Relaxed structures from a DFT study of the aqueous equilibrium [Ga(H2O)6]³⁺ + CHN4⁻ ⇌ [Ga(CHN4)(H2O)5]²⁺ + H2O; ligand, in any protonation state: tetrazolate

They can include metastable forms and fragments. Learned potentials proposed many of the starting structures.

A dissolved species (1 C, 1 Ga, 11 H, 4 N and 5 O atoms, charge +2, singlet), relaxed in B3LYP-D4 in a continuum of water:
22
pbc="F F F"
Ga -0.147 -0.215 0.624
C -0.778 1.364 -1.958
N 0.035 0.566 -1.284
N 1.102 0.312 -2.07
N 0.972 0.919 -3.189
N -0.191 1.579 -3.135
H -1.733 1.769 -1.629
O 1.168 1.193 1.343
O -1.151 -1.849 -0.102
O 1.511 -1.318 0.147
O -1.663 0.792 0.955
O 0.01 -1.175 2.439
H -0.756 -2.724 0.057
H 0.059 -0.582 3.209
H 2.2 -1.368 0.832
H 0.76 1.843 1.941
H -2.03 0.607 1.83
H -0.517 2.148 -3.923
H 1.95 -1.024 -0.677
H -0.7 -1.812 2.633
H -2.082 -1.906 0.175
H 1.978 0.88 1.782

A dissolved species (1 C, 1 Ga, 11 H, 4 N and 5 O atoms, charge +2, singlet), relaxed in B3LYP-D4 in a continuum of water:
22
pbc="F F F"
Ga 0.098 0.347 0.292
C -1.271 -2.132 -0.907
N -0.243 -1.278 -0.792
N 0.717 -1.722 -1.625
N 0.281 -2.791 -2.21
N -0.963 -3.079 -1.785
H -2.206 -2.046 -0.358
O 0.833 -0.745 1.826
O -1.682 0.27 1.214
O 1.929 0.471 -0.558
O 0.57 1.972 1.38
O -0.764 1.562 -1.081
H 1.27 -1.587 1.606
H 1.417 -0.281 2.452
H -2.322 0.976 1.012
H -1.681 0.149 2.18
H 2.118 1.293 -1.045
H 1.998 -0.268 -1.208
H 1.283 2.545 1.045
H -0.169 2.557 1.629
H -0.702 1.286 -2.014
H -0.512 2.502 -1.052

A dissolved species (1 C, 1 Ga, 11 H, 4 N and 5 O atoms, charge +2, singlet), relaxed in B3LYP-D4 in a continuum of water:
22
pbc="F F F"
Ga -0.216 -0.174 0.644
C -0.808 1.348 -1.982
N -0.002 0.572 -1.275
N 1.078 0.302 -2.038
N 0.962 0.878 -3.174
N -0.204 1.534 -3.156
H -1.769 1.758 -1.678
O 1.077 1.257 1.362
O -1.212 -1.811 -0.088
O 1.459 -1.278 0.209
O -1.732 0.837 0.95
O -0.169 -1.114 2.473
H -0.775 -2.676 -0.002
H 0.069 -2.058 2.466
H 2.138 -1.319 0.905
H 0.663 1.882 1.982
H -2.131 0.631 1.807
H -0.521 2.08 -3.964
H 1.909 -0.995 -0.614
H 0.397 -0.695 3.145
H -2.117 -1.919 0.252
H 1.904 0.958 1.778

A dissolved species (1 C, 1 Ga, 11 H, 4 N and 5 O atoms, charge +2, singlet), relaxed in B3LYP-D4 in a continuum of water:
22
pbc="F F F"
Ga 0.258 -0.148 0.668
C -1.043 1.421 -1.69
N -1 0.358 -0.903
N -2.026 -0.448 -1.247
N -2.688 0.079 -2.209
N -2.09 1.241 -2.496
H -0.368 2.274 -1.691
O -0.803 -1.907 0.837
O 1.56 -0.914 2.062
O 1.501 1.387 0.127
O 1.325 -1.246 -0.707
O -0.687 0.874 1.888
H -0.42 0.716 2.805
H 2.435 1.206 -0.075
H -1.133 -2.075 1.737
H 1.802 -0.303 2.78
H 1.241 -2.209 -0.598
H -2.443 1.852 -3.24
H 1.492 2.122 0.766
H 2.394 -1.29 1.728
H -1.585 -1.926 0.249
H 2.278 -1.065 -0.793

A dissolved species with 12 outer waters (1 C, 1 Ga, 35 H, 4 N and 17 O atoms, charge +2, singlet), relaxed in B3LYP-D4 in a continuum of water:
58
pbc="F F F"
Ga -0.177 -0.285 -0.87
C -0.861 0.663 -3.767
N -0.015 0.08 -2.931
N 1.058 -0.303 -3.649
N 0.895 0.023 -4.88
N -0.295 0.626 -4.973
H -1.831 1.09 -3.525
O 0.668 1.533 -0.46
O -0.829 -2.154 -1.258
O 1.718 -1.024 -1.037
O -1.941 0.378 -0.826
O 0 -0.763 1.108
H -0.264 -2.925 -0.941
H 0.389 -0.05 1.691
H 2.377 -0.441 -0.541
H 0.068 2.059 0.136
H -2.002 1.172 -0.267
H -0.658 0.99 -5.904
H 2.006 -1.036 -1.97
H -0.868 -1.01 1.545
H -1.747 -2.29 -0.926
H 1.558 1.449 -0.035
O 0.849 1.013 2.92
H -0.083 1.18 3.213
H 1.158 1.857 2.557
O -1.824 1.265 3.232
H -2.374 1.574 3.991
H -2.143 0.37 2.984
O 1.711 -2.85 1.745
H 1.364 -3.288 2.538
H 1.06 -2.139 1.539
O 0.638 -4.182 -0.427
H 1.137 -3.816 0.343
H 1.312 -4.42 -1.082
O 3.107 0.684 0.36
H 3.248 0.266 1.247
H 3.981 1.014 0.041
O -1.336 2.634 0.924
H -1.561 2.237 1.802
H -1.562 3.574 0.981
O 5.529 1.607 -0.529
H 5.84 1.145 -1.325
H 5.504 2.542 -0.786
O -2.323 -1.32 2.282
H -2.868 -1.56 1.49
H -2.333 -2.093 2.866
O 3.173 -0.597 2.78
H 2.376 -0.108 3.069
H 2.818 -1.46 2.477
O -1.146 1.513 -7.37
H -1.202 2.481 -7.433
H -2.03 1.196 -7.617
O -3.328 -1.72 -0.18
H -4.217 -1.799 -0.557
H -2.966 -0.818 -0.449
O -3.289 2.238 5.343
H -4.241 2.3 5.165
H -3.227 1.694 6.145

A dissolved species with 12 outer waters (1 C, 1 Ga, 35 H, 4 N and 17 O atoms, charge +2, singlet), relaxed in B3LYP-D4 in a continuum of water:
58
pbc="F F F"
Ga -0.555 -1.188 0.182
C -0.852 -4.162 -0.393
N -0.647 -2.926 -0.87
N -0.464 -3.066 -2.191
N -0.555 -4.326 -2.492
N -0.798 -5.045 -1.384
H -1.034 -4.393 0.654
O 0.446 -2.153 1.613
O -2.229 -1.699 1.159
O 1.168 -0.622 -0.674
O -0.507 0.49 1.264
O -1.635 -0.178 -1.227
H 1.27 -2.65 1.329
H 0.636 -1.66 2.456
H -3.077 -1.413 0.723
H -2.232 -1.412 2.118
H 1.172 0.227 -1.192
H 1.7 -1.293 -1.177
H 0.394 0.808 1.561
H -0.99 1.255 0.855
H -1.272 -0.243 -2.162
H -1.737 0.786 -1.01
O -2.019 -1.054 3.734
H -1.063 -0.853 3.851
H -2.481 -0.241 3.991
O 0.768 -0.709 3.844
H 1.313 -1.032 4.579
H 1.218 0.092 3.491
O -0.664 -0.713 -3.622
H 0.203 -0.322 -3.809
H -0.47 -1.619 -3.267
O 0.212 6.267 -1.858
H 1.082 6.648 -2.057
H -0.241 6.236 -2.715
O 1.59 3.958 1.899
H 0.985 4.378 2.529
H 1.12 3.989 1.026
O 0.336 3.868 -0.53
H 0.311 4.706 -1.052
H 0.786 3.198 -1.093
O 1.798 1.305 2.261
H 2.585 1.025 1.769
H 1.767 2.3 2.188
O -1.801 2.303 -0.207
H -2.624 2.742 0.057
H -1.117 3.011 -0.356
O 1.29 1.713 -2.016
H 0.704 1.71 -2.79
H 2.184 1.812 -2.384
O 2.614 -2.532 -1.873
H 2.134 -2.996 -2.579
H 3.478 -2.301 -2.249
O -4.261 -0.972 -0.418
H -4.818 -0.222 -0.158
H -3.564 -0.588 -0.986
O 2.487 -3.561 0.716
H 3.341 -3.417 1.152
H 2.616 -3.265 -0.213
